Relaxed crystal structures

Ba3Ir4Sn4 (I-43m), relaxed in PBE:
{"group": "I-43m", "cell": {"a": 8.296}, "sites": [["Ba", "6b", 0, 0.5, 0.5], ["Ir", "8c", 0.8783, 0.8783, 0.8783], ["Sn", "8c", 0.1939, 0.1939, 0.1939]]}

Ba3Rh4Sn4 (I-43m), relaxed in PBE:
{"group": "I-43m", "cell": {"a": 8.31}, "sites": [["Ba", "6b", 0, 0.5, 0.5], ["Rh", "8c", 0.8762, 0.8762, 0.8762], ["Sn", "8c", 0.1912, 0.1912, 0.1912]]}

K3Pt4Sn4 (I-43m), relaxed in PBE:
{"group": "I-43m", "cell": {"a": 8.339}, "sites": [["K", "6b", 0, 0.5, 0.5], ["Pt", "8c", 0.8692, 0.8692, 0.8692], ["Sn", "8c", 0.1872, 0.1872, 0.1872]]}

LaNi4Sn2 (I4/mcm), relaxed in PBE:
{"group": "I4/mcm", "cell": {"a": 7.771, "c": 7.965}, "sites": [["La", "4a", 0, 0, 0.25], ["Ni", "16l", 0.1361, 0.6361, 0.1628], ["Sn", "8h", 0.3392, 0.8392, 0]]}

SrRh4Sn2 (I4/mcm), relaxed in PBE:
{"group": "I4/mcm", "cell": {"a": 8.004, "c": 8.679}, "sites": [["Sr", "4a", 0, 0, 0.25], ["Rh", "16l", 0.1346, 0.6346, 0.1569], ["Sn", "8h", 0.3387, 0.8387, 0]]}

SrPd4Sn2 (I4/mcm), relaxed in PBE:
{"group": "I4/mcm", "cell": {"a": 8.228, "c": 8.591}, "sites": [["Sr", "4a", 0, 0, 0.25], ["Pd", "16l", 0.1462, 0.6462, 0.163], ["Sn", "8h", 0.3486, 0.8486, 0]]}

SrPt4Sn2 (I4/mcm), relaxed in PBE:
{"group": "I4/mcm", "cell": {"a": 8.111, "c": 8.893}, "sites": [["Sr", "4a", 0, 0, 0.25], ["Pt", "16l", 0.1456, 0.6456, 0.1598], ["Sn", "8h", 0.3473, 0.8473, 0]]}

KPt4Sn2 (I4/mcm), relaxed in PBE:
{"group": "I4/mcm", "cell": {"a": 8.453, "c": 8.296}, "sites": [["K", "4a", 0, 0, 0.25], ["Pt", "16l", 0.1479, 0.6479, 0.1639], ["Sn", "8h", 0.3511, 0.8511, 0]]}

BaPd4Sn2 (I4/mcm), relaxed in PBE:
{"group": "I4/mcm", "cell": {"a": 8.434, "c": 8.456}, "sites": [["Ba", "4a", 0, 0, 0.25], ["Pd", "16l", 0.1457, 0.6457, 0.1634], ["Sn", "8h", 0.3497, 0.8497, 0]]}

La5Au2Sn (I4/mcm), relaxed in PBE:
{"group": "I4/mcm", "cell": {"a": 8.506, "c": 13.788}, "sites": [["La", "4c", 0, 0, 0], ["La", "16l", 0.159, 0.659, 0.1444], ["Au", "8h", 0.3667, 0.8667, 0], ["Sn", "4a", 0, 0, 0.25]]}
